Relaxed structures from a DFT study of interstitial C at the coincidence interface of Si-terminated CoSi2(111) with N-terminated wurtzite AlN(000-1)

They can include metastable forms and reference structures, such as a clean host or a free molecule. Learned potentials proposed many of the starting structures, and made any amorphous part.

A slab (Al52Co36N52Si72, net moment 8 μB), relaxed in r2SCAN with the first 53 atoms held:
212
Lattice="11.2757 0 0 -5.6379 9.765 0 0 0 33.66" pbc="T T F"
N 0.176 6.709 13.651
N 9.715 0.719 13.846
N 4.488 2.232 13.799
N 7.559 2.936 13.782
N -0.649 3.712 13.794
N 2.351 4.533 13.793
N 5.415 5.24 13.789
N -2.798 5.924 13.778
N 3.19 7.514 13.79
N 6.253 8.213 13.85
N -2.012 8.928 13.806
N 0.988 9.7 13.783
N 1.488 1.466 13.862
Al 6.229 1.706 14.346
Al 3.259 0.918 14.441
Al 9.303 2.517 14.44
Al 4.09 4 14.354
Al 7.144 4.7 14.353
Al -1.04 5.482 14.376
Al 1.856 6.281 14.371
Al 4.889 6.96 14.434
Al -0.272 8.388 14.364
Al 1.117 3.248 14.46
Al -3.301 7.631 14.463
Al 2.716 9.279 14.459
Al 0.179 0.21 14.569
Si 2.111 7.807 16.637
Si -1.71 7.852 16.642
Si 2.057 1.276 16.737
Si 9.616 1.294 16.721
Si 0.177 4.501 16.654
Si 5.817 7.832 16.716
Si 5.848 1.311 16.752
Si 3.943 4.515 16.758
Si 7.682 4.557 16.756
Co 0.189 6.721 16.759
Co 0.189 0.208 17.189
Co 3.943 0.233 17.203
Co 7.775 0.165 17.151
Co -1.701 3.445 17.211
Co 1.996 3.418 17.222
Co 3.966 6.725 17.178
Co -3.564 6.808 17.154
Co 5.824 3.458 17.36
Si -1.681 5.663 17.95
Si 2.048 5.628 17.963
Si 0.211 8.884 17.974
Si 7.712 2.344 18.084
Si 0.158 2.354 18.128
Si 3.924 2.384 18.12
Si 5.842 5.656 18.052
Si -3.567 8.929 18.094
Si 3.972 8.88 18.094
N 0.177 0.208 6.54
N 6.245 1.713 6.511
N 1.043 3.207 6.523
N -1.122 5.468 6.539
N 4.945 6.973 6.5
N -0.262 8.476 6.549
N 3.206 0.967 6.622
N 9.285 2.47 6.62
N 4.082 3.97 6.625
N 7.11 4.711 6.624
N 1.908 6.218 6.622
N -3.302 7.717 6.613
N 2.773 9.229 6.616
Al 1.423 1.478 6.922
Al -0.645 3.757 6.902
Al -2.805 5.946 6.947
Al 0.122 6.739 6.908
Al 3.272 7.456 6.941
Al 6.187 8.228 6.908
Al 0.986 9.749 6.903
Al 9.768 0.701 6.963
Al 4.575 2.198 6.954
Al 7.502 2.913 6.955
Al 2.3 4.419 6.95
Al 5.364 5.29 6.951
Al -1.951 8.96 6.952
N 9.714 0.711 8.901
N 1.49 1.453 8.896
N 4.496 2.213 8.907
N 7.566 2.974 8.905
N -0.69 3.688 8.883
N 2.362 4.475 8.892
N 5.385 5.202 8.903
N -2.879 5.976 8.889
N 0.195 6.71 8.889
N 3.209 7.487 8.888
N 6.258 8.223 8.891
N -2.013 8.976 8.893
N 1.061 9.728 8.888
Al -1.12 5.451 9.342
Al -0.251 8.475 9.348
Al 0.188 0.206 9.403
Al 3.2 0.958 9.437
Al 6.251 1.709 9.381
Al 9.295 2.462 9.431
Al 1.051 3.204 9.383
Al 4.082 3.965 9.434
Al 7.119 4.716 9.429
Al 1.922 6.228 9.403
Al 4.954 6.979 9.384
Al -3.307 7.724 9.428
Al 2.774 9.233 9.426
N 6.241 1.713 11.334
N 1.065 3.212 11.336
N -1.121 5.448 11.281
N 1.93 6.229 11.312
N 4.948 6.983 11.336
N -0.273 8.478 11.29
N 0.18 0.211 11.359
N 3.207 0.952 11.367
N 9.298 2.457 11.356
N 4.085 3.975 11.358
N 7.124 4.711 11.351
N -3.3 7.708 11.353
N 2.778 9.24 11.351
Al 0.174 6.718 11.763
Al 1.025 9.713 11.848
Al 9.726 0.71 11.906
Al 1.476 1.461 11.908
Al 4.505 2.213 11.87
Al 7.558 2.95 11.86
Al -0.669 3.715 11.854
Al 2.344 4.487 11.865
Al 5.392 5.235 11.865
Al -2.831 5.956 11.855
Al 3.211 7.489 11.861
Al 6.248 8.226 11.902
Al -1.997 8.955 11.869
Si 7.717 0.202 19.549
Si -3.569 6.734 19.539
Si 0.19 6.722 19.49
Si 3.954 6.72 19.546
Si 0.188 0.207 19.578
Si 3.945 0.217 19.566
Si -1.698 3.458 19.564
Si 2.054 3.458 19.577
Si 5.826 3.465 19.633
Co -1.668 5.651 20.227
Co 2.048 5.651 20.236
Co 0.193 8.866 20.238
Co 7.715 2.363 20.342
Co 5.833 5.652 20.324
Co -3.567 8.893 20.34
Co 3.947 8.885 20.337
Co 0.18 2.375 20.362
Co 3.935 2.376 20.364
Si 2.064 1.292 21.113
Si 5.828 1.271 21.08
Si 9.584 1.286 21.109
Si 0.188 4.559 21.082
Si 3.934 4.569 21.072
Si 7.727 4.56 21.065
Si -1.682 7.802 21.082
Si 2.066 7.8 21.084
Si 5.83 7.806 21.099
Si 7.716 2.376 22.643
Si -1.677 5.64 22.571
Si 2.069 5.639 22.577
Si 5.836 5.638 22.631
Si -3.557 8.889 22.646
Si 0.198 8.881 22.578
Si 3.954 8.886 22.645
Si 0.195 2.381 22.661
Si 3.953 2.378 22.658
Co 2.074 1.294 23.409
Co 5.835 1.279 23.376
Co 9.592 1.29 23.405
Co 0.196 4.562 23.372
Co 3.945 4.56 23.369
Co 7.726 4.556 23.363
Co -1.673 7.799 23.372
Co 2.068 7.799 23.375
Co 5.837 7.805 23.396
Si 5.836 3.466 24.138
Si 0.196 0.206 24.169
Si 3.959 0.199 24.159
Si 7.709 0.198 24.16
Si -1.679 3.472 24.153
Si 2.071 3.475 24.158
Si -3.551 6.719 24.153
Si 0.197 6.72 24.163
Si 3.949 6.722 24.154
Si 2.078 1.293 25.706
Si 5.837 1.288 25.679
Si 9.595 1.292 25.703
Si 0.198 4.554 25.677
Si 3.953 4.552 25.674
Si 7.72 4.552 25.669
Si -1.676 7.802 25.676
Si 2.074 7.802 25.678
Si 5.837 7.804 25.697
Co 3.96 0.207 26.448
Co 7.715 0.208 26.448
Co -1.681 3.466 26.441
Co 2.079 3.467 26.446
Co 5.837 3.465 26.426
Co -3.557 6.717 26.442
Co 3.957 6.718 26.442
Co 0.2 0.208 26.455
Co 0.2 6.719 26.456
Si 0.198 2.386 27.1
Si 3.963 2.382 27.089
Si 7.712 2.383 27.088
Si -1.68 5.633 27.103
Si 2.079 5.635 27.106
Si 5.838 5.629 27.087
Si -3.554 8.883 27.102
Si 0.2 8.886 27.109
Si 3.953 8.884 27.103

A slab (Al52CCo36N52Si72, net moment 8 μB), relaxed in r2SCAN with the first 53 atoms held:
213
Lattice="11.2757 0 0 -5.6379 9.765 0 0 0 33.66" pbc="T T F"
N 0.176 6.709 13.651
N 9.715 0.719 13.846
N 4.488 2.232 13.799
N 7.559 2.936 13.782
N -0.649 3.712 13.794
N 2.351 4.533 13.793
N 5.415 5.24 13.789
N -2.798 5.924 13.778
N 3.19 7.514 13.79
N 6.253 8.213 13.85
N -2.012 8.928 13.806
N 0.988 9.7 13.783
N 1.488 1.466 13.862
Al 6.229 1.706 14.346
Al 3.259 0.918 14.441
Al 9.303 2.517 14.44
Al 4.09 4 14.354
Al 7.144 4.7 14.353
Al -1.04 5.482 14.376
Al 1.856 6.281 14.371
Al 4.889 6.96 14.434
Al -0.272 8.388 14.364
Al 1.117 3.248 14.46
Al -3.301 7.631 14.463
Al 2.716 9.279 14.459
Al 0.179 0.21 14.569
Si 2.111 7.807 16.637
Si -1.71 7.852 16.642
Si 2.057 1.276 16.737
Si 9.616 1.294 16.721
Si 0.177 4.501 16.654
Si 5.817 7.832 16.716
Si 5.848 1.311 16.752
Si 3.943 4.515 16.758
Si 7.682 4.557 16.756
Co 0.189 6.721 16.759
Co 0.189 0.208 17.189
Co 3.943 0.233 17.203
Co 7.775 0.165 17.151
Co -1.701 3.445 17.211
Co 1.996 3.418 17.222
Co 3.966 6.725 17.178
Co -3.564 6.808 17.154
Co 5.824 3.458 17.36
Si -1.681 5.663 17.95
Si 2.048 5.628 17.963
Si 0.211 8.884 17.974
Si 7.712 2.344 18.084
Si 0.158 2.354 18.128
Si 3.924 2.384 18.12
Si 5.842 5.656 18.052
Si -3.567 8.929 18.094
Si 3.972 8.88 18.094
N 3.216 0.968 6.536
N 9.28 2.467 6.501
N -1.122 5.465 6.548
N 4.951 6.968 6.5
N -0.26 8.471 6.539
N 0.176 0.207 6.617
N 6.244 1.714 6.627
N 1.04 3.209 6.616
N 4.081 3.968 6.55
N 7.111 4.72 6.625
N 1.91 6.225 6.621
N -3.29 7.731 6.614
N 2.782 9.23 6.613
Al 9.705 0.783 6.947
Al 4.462 2.233 6.927
Al -0.749 3.721 6.897
Al 5.327 5.244 6.912
Al 0.121 6.737 6.909
Al 3.281 7.458 6.939
Al 6.202 8.173 6.949
Al -1.95 9.019 6.909
Al 1.001 9.681 6.95
Al 1.532 1.44 6.964
Al 7.609 2.947 6.953
Al 2.391 4.451 6.957
Al -2.806 5.96 6.95
N 9.731 0.691 8.894
N 1.466 1.464 8.904
N 4.523 2.202 8.908
N 7.544 2.968 8.904
N -0.668 3.696 8.882
N 2.34 4.465 8.897
N 5.394 5.22 8.901
N -2.875 5.972 8.891
N 0.197 6.716 8.888
N 3.206 7.483 8.887
N 6.259 8.24 8.896
N -2.011 8.961 8.888
N 1.062 9.745 8.892
Al -1.113 5.453 9.343
Al -0.262 8.475 9.348
Al 0.181 0.21 9.448
Al 3.212 0.951 9.394
Al 6.247 1.719 9.431
Al 9.299 2.458 9.382
Al 1.045 3.213 9.432
Al 4.093 3.964 9.385
Al 7.111 4.718 9.427
Al 1.918 6.223 9.403
Al 4.954 6.976 9.384
Al -3.296 7.723 9.428
Al 2.784 9.229 9.428
N 3.204 0.952 11.349
N 9.299 2.456 11.333
N 4.084 3.975 11.339
N -1.12 5.448 11.282
N 1.931 6.23 11.313
N 4.948 6.987 11.337
N -0.27 8.48 11.29
N 2.777 9.241 11.349
N 0.181 0.21 11.376
N 6.243 1.71 11.357
N 1.065 3.21 11.358
N 7.126 4.71 11.351
N -3.302 7.707 11.354
Al 0.175 6.718 11.764
Al 9.723 0.715 11.907
Al 1.483 1.459 11.916
Al 4.498 2.216 11.862
Al 7.564 2.951 11.859
Al -0.674 3.714 11.854
Al 2.351 4.488 11.864
Al 5.39 5.232 11.856
Al -2.831 5.955 11.854
Al 3.211 7.489 11.862
Al 6.249 8.222 11.91
Al -1.998 8.958 11.861
Al 1.026 9.71 11.857
Si 7.71 0.198 19.547
Si -3.566 6.735 19.54
Si 0.188 6.721 19.495
Si 3.949 6.72 19.544
Si 0.187 0.21 19.581
Si 3.947 0.214 19.566
Si -1.698 3.458 19.568
Si 2.053 3.458 19.582
Si 5.825 3.459 19.632
Co -1.669 5.651 20.233
Co 2.048 5.652 20.241
Co 0.189 8.862 20.238
Co 7.712 2.358 20.343
Co 5.833 5.651 20.316
Co -3.565 8.894 20.338
Co 3.943 8.884 20.335
Co 0.181 2.378 20.37
Co 3.937 2.372 20.369
Si 2.065 1.293 21.127
Si 5.829 1.264 21.105
Si 9.584 1.286 21.113
Si 0.188 4.561 21.109
Si 3.934 4.567 21.067
Si 7.726 4.557 21.063
Si -1.685 7.802 21.105
Si 2.063 7.802 21.109
Si 5.83 7.806 21.084
Si 7.712 2.358 22.645
Si -1.686 5.647 22.573
Si 2.071 5.648 22.578
Si 5.829 5.632 22.616
Si -3.56 8.894 22.64
Si 0.189 8.873 22.567
Si 3.939 8.893 22.64
Si 0.205 2.405 22.674
Si 3.965 2.361 22.665
Co 5.843 1.246 23.412
Co 2.084 1.294 23.431
Co 9.597 1.298 23.407
Co 3.948 4.548 23.358
Co 7.713 4.537 23.354
Co 0.195 4.598 23.411
Co -1.683 7.807 23.408
Co 2.051 7.808 23.405
Co 5.824 7.807 23.371
Si -3.597 6.693 24.119
Si 3.953 6.71 24.139
Si 0.199 0.202 24.167
Si 3.958 0.202 24.199
Si 7.73 0.201 24.209
Si 5.831 3.442 24.15
Si -1.68 3.484 24.159
Si 2.07 3.488 24.163
Si 0.19 6.745 24.212
Si -1.785 7.724 25.643
Si 5.888 1.249 25.703
Si 2.093 1.302 25.721
Si 9.654 1.335 25.69
Si 3.961 4.54 25.658
Si 7.695 4.537 25.658
Si 0.197 4.651 25.724
Si 2.128 7.821 25.67
Si 5.833 7.796 25.659
Co 5.827 3.409 26.447
Co -1.656 3.498 26.449
Co 2.061 3.502 26.445
Co -3.602 6.695 26.423
Co 3.967 6.7 26.427
Co 0.221 0.222 26.46
Co 3.958 0.168 26.54
Co 7.852 0.259 26.514
Co 0.165 6.87 26.594
C -0.667 8.528 26.953
Si 0.216 2.403 27.111
Si 3.915 2.392 27.068
Si 7.755 2.434 27.077
Si -1.743 5.62 27.125
Si 5.824 5.593 27.093
Si 2.084 5.663 27.106
Si -3.634 8.84 27.137
Si 4.052 8.838 27.099
Si 0.954 8.716 27.734

A slab (Al52CCo36N52Si72, net moment 8 μB), relaxed in r2SCAN with the first 53 atoms held:
213
Lattice="11.2757 0 0 -5.6379 9.765 0 0 0 33.66" pbc="T T F"
N 0.176 6.709 13.651
N 9.715 0.719 13.846
N 4.488 2.232 13.799
N 7.559 2.936 13.782
N -0.649 3.712 13.794
N 2.351 4.533 13.793
N 5.415 5.24 13.789
N -2.798 5.924 13.778
N 3.19 7.514 13.79
N 6.253 8.213 13.85
N -2.012 8.928 13.806
N 0.988 9.7 13.783
N 1.488 1.466 13.862
Al 6.229 1.706 14.346
Al 3.259 0.918 14.441
Al 9.303 2.517 14.44
Al 4.09 4 14.354
Al 7.144 4.7 14.353
Al -1.04 5.482 14.376
Al 1.856 6.281 14.371
Al 4.889 6.96 14.434
Al -0.272 8.388 14.364
Al 1.117 3.248 14.46
Al -3.301 7.631 14.463
Al 2.716 9.279 14.459
Al 0.179 0.21 14.569
Si 2.111 7.807 16.637
Si -1.71 7.852 16.642
Si 2.057 1.276 16.737
Si 9.616 1.294 16.721
Si 0.177 4.501 16.654
Si 5.817 7.832 16.716
Si 5.848 1.311 16.752
Si 3.943 4.515 16.758
Si 7.682 4.557 16.756
Co 0.189 6.721 16.759
Co 0.189 0.208 17.189
Co 3.943 0.233 17.203
Co 7.775 0.165 17.151
Co -1.701 3.445 17.211
Co 1.996 3.418 17.222
Co 3.966 6.725 17.178
Co -3.564 6.808 17.154
Co 5.824 3.458 17.36
Si -1.681 5.663 17.95
Si 2.048 5.628 17.963
Si 0.211 8.884 17.974
Si 7.712 2.344 18.084
Si 0.158 2.354 18.128
Si 3.924 2.384 18.12
Si 5.842 5.656 18.052
Si -3.567 8.929 18.094
Si 3.972 8.88 18.094
N 3.216 0.968 6.537
N 9.28 2.467 6.501
N -1.122 5.465 6.548
N 4.951 6.968 6.5
N -0.26 8.471 6.538
N 0.176 0.207 6.617
N 6.244 1.714 6.627
N 1.04 3.209 6.616
N 4.081 3.968 6.551
N 7.111 4.719 6.625
N 1.91 6.225 6.621
N -3.29 7.731 6.614
N 2.782 9.23 6.613
Al 9.705 0.783 6.947
Al 4.462 2.233 6.928
Al -0.749 3.721 6.898
Al 5.327 5.244 6.912
Al 0.121 6.738 6.909
Al 3.281 7.458 6.939
Al 6.202 8.173 6.949
Al -1.949 9.019 6.909
Al 1.001 9.681 6.95
Al 1.532 1.44 6.965
Al 7.609 2.947 6.953
Al 2.391 4.451 6.957
Al -2.806 5.96 6.951
N 9.731 0.691 8.894
N 1.466 1.464 8.904
N 4.523 2.202 8.908
N 7.544 2.968 8.904
N -0.668 3.696 8.882
N 2.339 4.465 8.897
N 5.394 5.22 8.902
N -2.875 5.972 8.891
N 0.197 6.716 8.888
N 3.206 7.483 8.887
N 6.259 8.24 8.896
N -2.011 8.961 8.888
N 1.063 9.745 8.892
Al -1.113 5.453 9.343
Al -0.262 8.475 9.348
Al 0.181 0.21 9.448
Al 3.212 0.951 9.395
Al 6.247 1.719 9.431
Al 9.299 2.458 9.382
Al 1.045 3.213 9.432
Al 4.093 3.964 9.385
Al 7.111 4.718 9.427
Al 1.917 6.223 9.403
Al 4.954 6.976 9.384
Al -3.296 7.723 9.428
Al 2.784 9.229 9.428
N 3.204 0.952 11.349
N 9.299 2.456 11.333
N 4.084 3.975 11.339
N -1.12 5.448 11.282
N 1.931 6.23 11.313
N 4.948 6.987 11.337
N -0.27 8.48 11.29
N 2.777 9.241 11.349
N 0.181 0.21 11.376
N 6.243 1.711 11.357
N 1.065 3.21 11.358
N 7.126 4.71 11.351
N -3.302 7.707 11.354
Al 0.175 6.718 11.764
Al 9.723 0.714 11.907
Al 1.483 1.459 11.916
Al 4.498 2.216 11.862
Al 7.564 2.951 11.859
Al -0.674 3.714 11.855
Al 2.351 4.488 11.864
Al 5.39 5.232 11.856
Al -2.831 5.955 11.854
Al 3.211 7.489 11.862
Al 6.249 8.222 11.91
Al -1.998 8.958 11.861
Al 1.026 9.711 11.857
Si 7.716 0.199 19.549
Si -3.569 6.734 19.544
Si 0.192 6.722 19.494
Si 3.954 6.72 19.546
Si 0.187 0.206 19.582
Si 3.942 0.214 19.569
Si -1.695 3.462 19.563
Si 2.055 3.465 19.578
Si 5.822 3.47 19.633
Co -1.663 5.65 20.233
Co 2.05 5.656 20.235
Co 0.192 8.864 20.238
Co 7.715 2.365 20.333
Co 5.832 5.653 20.329
Co -3.57 8.89 20.348
Co 3.946 8.883 20.341
Co 0.181 2.381 20.363
Co 3.932 2.377 20.362
Si 2.062 1.292 21.118
Si 5.827 1.271 21.066
Si 9.582 1.288 21.105
Si 0.194 4.562 21.108
Si 3.931 4.569 21.094
Si 7.728 4.561 21.063
Si -1.685 7.801 21.1
Si 2.063 7.802 21.109
Si 5.825 7.805 21.122
Si 7.712 2.385 22.628
Si -1.665 5.635 22.579
Si 5.824 5.634 22.632
Si 2.065 5.651 22.565
Si 0.185 8.882 22.574
Si 3.935 8.89 22.646
Si 0.203 2.394 22.661
Si 3.934 2.388 22.653
Si -3.576 8.873 22.66
Co 2.065 1.287 23.413
Co 5.82 1.288 23.353
Co 9.594 1.311 23.395
Co 0.221 4.571 23.409
Co 3.923 4.571 23.395
Co 7.73 4.558 23.355
Co -1.674 7.789 23.398
Co 2.046 7.804 23.413
Co 5.801 7.791 23.431
Si 7.705 0.25 24.127
Si 5.84 3.468 24.121
Si 0.178 0.204 24.171
Si 3.957 0.198 24.159
Si -1.666 3.488 24.168
Si 2.074 3.459 24.206
Si -3.569 6.713 24.159
Si 0.186 6.719 24.205
Si 3.918 6.718 24.2
Si 5.832 1.293 25.644
Si 2.072 7.93 25.649
Si 2.063 1.226 25.694
Si 9.585 1.324 25.689
Si 0.249 4.533 25.701
Si 3.957 4.493 25.66
Si 7.724 4.551 25.655
Si -1.689 7.782 25.695
Si 5.741 7.759 25.738
Co 7.703 0.255 26.43
Co 5.85 3.462 26.408
Co -3.614 6.715 26.441
Co 0.174 0.173 26.459
Co 3.947 0.179 26.455
Co 2.097 3.329 26.51
Co -1.645 3.506 26.468
Co 0.22 6.738 26.554
Co 3.802 6.671 26.572
C 1.944 6.543 26.944
Si 0.169 2.324 27.09
Si 4.041 2.319 27.084
Si 7.73 2.412 27.095
Si 5.803 5.607 27.086
Si -1.731 5.674 27.087
Si -3.573 8.859 27.109
Si 3.927 8.944 27.119
Si 0.189 8.976 27.143
Si 2.621 5.069 27.747

A slab (Al52CCo36N52Si72, net moment 3.9 μB), relaxed in r2SCAN with the first 53 atoms held:
213
Lattice="11.2757 0 0 -5.6379 9.765 0 0 0 33.66" pbc="T T F"
N 0.176 6.709 13.651
N 9.715 0.719 13.846
N 4.488 2.232 13.799
N 7.559 2.936 13.782
N -0.649 3.712 13.794
N 2.351 4.533 13.793
N 5.415 5.24 13.789
N -2.798 5.924 13.778
N 3.19 7.514 13.79
N 6.253 8.213 13.85
N -2.012 8.928 13.806
N 0.988 9.7 13.783
N 1.488 1.466 13.862
Al 6.229 1.706 14.346
Al 3.259 0.918 14.441
Al 9.303 2.517 14.44
Al 4.09 4 14.354
Al 7.144 4.7 14.353
Al -1.04 5.482 14.376
Al 1.856 6.281 14.371
Al 4.889 6.96 14.434
Al -0.272 8.388 14.364
Al 1.117 3.248 14.46
Al -3.301 7.631 14.463
Al 2.716 9.279 14.459
Al 0.179 0.21 14.569
Si 2.111 7.807 16.637
Si -1.71 7.852 16.642
Si 2.057 1.276 16.737
Si 9.616 1.294 16.721
Si 0.177 4.501 16.654
Si 5.817 7.832 16.716
Si 5.848 1.311 16.752
Si 3.943 4.515 16.758
Si 7.682 4.557 16.756
Co 0.189 6.721 16.759
Co 0.189 0.208 17.189
Co 3.943 0.233 17.203
Co 7.775 0.165 17.151
Co -1.701 3.445 17.211
Co 1.996 3.418 17.222
Co 3.966 6.725 17.178
Co -3.564 6.808 17.154
Co 5.824 3.458 17.36
Si -1.681 5.663 17.95
Si 2.048 5.628 17.963
Si 0.211 8.884 17.974
Si 7.712 2.344 18.084
Si 0.158 2.354 18.128
Si 3.924 2.384 18.12
Si 5.842 5.656 18.052
Si -3.567 8.929 18.094
Si 3.972 8.88 18.094
C 4.933 0.544 6.266
N -0.373 8.986 6.35
N 3.581 0.916 6.438
N 5.951 1.511 6.444
N 0.282 0.223 6.524
N 9.251 2.422 6.519
N 4.048 4.063 6.506
N -1.149 5.45 6.52
N 1.892 6.288 6.525
N -3.325 7.65 6.518
N 2.867 9.238 6.536
N 1.08 3.215 6.584
N 7.072 4.635 6.608
N 4.953 6.994 6.636
Al 9.803 0.703 6.877
Al 1.549 1.434 6.903
Al 7.544 2.858 6.893
Al -0.758 3.703 6.884
Al 2.369 4.575 6.904
Al -2.851 5.952 6.909
Al 0.186 6.561 6.919
Al 3.176 7.503 6.921
Al 6.299 8.249 6.929
Al 5.327 5.214 6.979
Al -2.128 8.834 7.018
Al 1.239 9.679 7.028
Al 4.447 2.469 7.098
N 1.552 1.469 8.835
N 7.503 2.923 8.834
N 0.146 6.775 8.831
N 9.76 0.714 8.892
N -0.664 3.688 8.859
N 2.321 4.476 8.89
N 5.386 5.237 8.925
N -2.887 5.923 8.888
N 3.24 7.478 8.902
N 6.245 8.222 8.906
N -2.005 8.968 8.905
N 1.057 9.726 8.911
N 4.505 2.242 8.965
Al 9.293 2.449 9.348
Al -1.13 5.449 9.32
Al 1.907 6.246 9.335
Al 0.207 0.219 9.381
Al 1.059 3.21 9.405
Al 4.052 4.012 9.439
Al 7.107 4.691 9.418
Al 4.955 6.993 9.442
Al -3.314 7.681 9.397
Al -0.267 8.49 9.421
Al 2.828 9.235 9.397
Al 3.228 0.954 9.463
Al 6.234 1.7 9.455
N 0.199 0.22 11.349
N 9.289 2.464 11.316
N 1.064 3.201 11.342
N 7.121 4.693 11.345
N -1.113 5.448 11.267
N 1.915 6.239 11.281
N -3.3 7.698 11.341
N -0.272 8.48 11.319
N 2.784 9.245 11.34
N 3.208 0.949 11.375
N 6.24 1.708 11.364
N 4.076 3.988 11.365
N 4.95 6.986 11.37
Al -0.676 3.71 11.841
Al -2.831 5.946 11.841
Al 0.174 6.711 11.772
Al 9.733 0.718 11.881
Al 1.478 1.461 11.924
Al 4.498 2.225 11.876
Al 7.566 2.946 11.869
Al 2.333 4.5 11.856
Al 5.395 5.234 11.87
Al 3.202 7.491 11.851
Al 6.255 8.231 11.9
Al -2.007 8.947 11.877
Al 1.04 9.709 11.864
Si 7.716 0.202 19.549
Si -3.569 6.734 19.539
Si 0.19 6.722 19.491
Si 3.954 6.72 19.546
Si 0.188 0.207 19.578
Si 3.945 0.217 19.566
Si -1.698 3.458 19.564
Si 2.054 3.458 19.577
Si 5.826 3.465 19.633
Co -1.668 5.651 20.227
Co 2.048 5.651 20.236
Co 0.193 8.866 20.238
Co 7.715 2.363 20.342
Co 5.833 5.652 20.324
Co -3.567 8.893 20.34
Co 3.947 8.885 20.337
Co 0.18 2.375 20.362
Co 3.935 2.376 20.364
Si 2.064 1.292 21.113
Si 5.828 1.271 21.08
Si 9.584 1.286 21.109
Si 0.187 4.559 21.082
Si 3.934 4.569 21.071
Si 7.727 4.56 21.065
Si -1.682 7.802 21.082
Si 2.066 7.8 21.084
Si 5.83 7.806 21.099
Si 7.716 2.376 22.643
Si -1.677 5.64 22.571
Si 2.069 5.639 22.577
Si 5.835 5.638 22.631
Si -3.557 8.889 22.646
Si 0.198 8.881 22.578
Si 3.954 8.886 22.645
Si 0.195 2.381 22.661
Si 3.953 2.378 22.658
Co 2.074 1.294 23.409
Co 5.835 1.279 23.376
Co 9.592 1.29 23.405
Co 0.196 4.562 23.372
Co 3.945 4.56 23.369
Co 7.726 4.556 23.363
Co -1.673 7.799 23.372
Co 2.068 7.799 23.374
Co 5.837 7.805 23.396
Si 5.836 3.466 24.138
Si 0.196 0.206 24.169
Si 3.959 0.199 24.159
Si 7.709 0.198 24.16
Si -1.679 3.472 24.153
Si 2.071 3.475 24.158
Si -3.551 6.719 24.153
Si 0.197 6.721 24.163
Si 3.948 6.722 24.154
Si 2.078 1.293 25.706
Si 5.837 1.288 25.679
Si 9.595 1.292 25.703
Si 0.198 4.554 25.677
Si 3.953 4.552 25.674
Si 7.719 4.552 25.669
Si -1.676 7.802 25.676
Si 2.074 7.802 25.678
Si 5.837 7.804 25.697
Co 3.96 0.207 26.448
Co 7.715 0.208 26.448
Co -1.681 3.466 26.441
Co 2.079 3.467 26.446
Co 5.837 3.465 26.426
Co -3.557 6.717 26.442
Co 3.957 6.718 26.442
Co 0.2 0.208 26.455
Co 0.2 6.719 26.455
Si 0.198 2.386 27.1
Si 3.963 2.382 27.089
Si 7.712 2.383 27.088
Si -1.68 5.633 27.103
Si 2.079 5.635 27.106
Si 5.838 5.629 27.087
Si -3.554 8.883 27.102
Si 0.2 8.886 27.109
Si 3.953 8.884 27.103
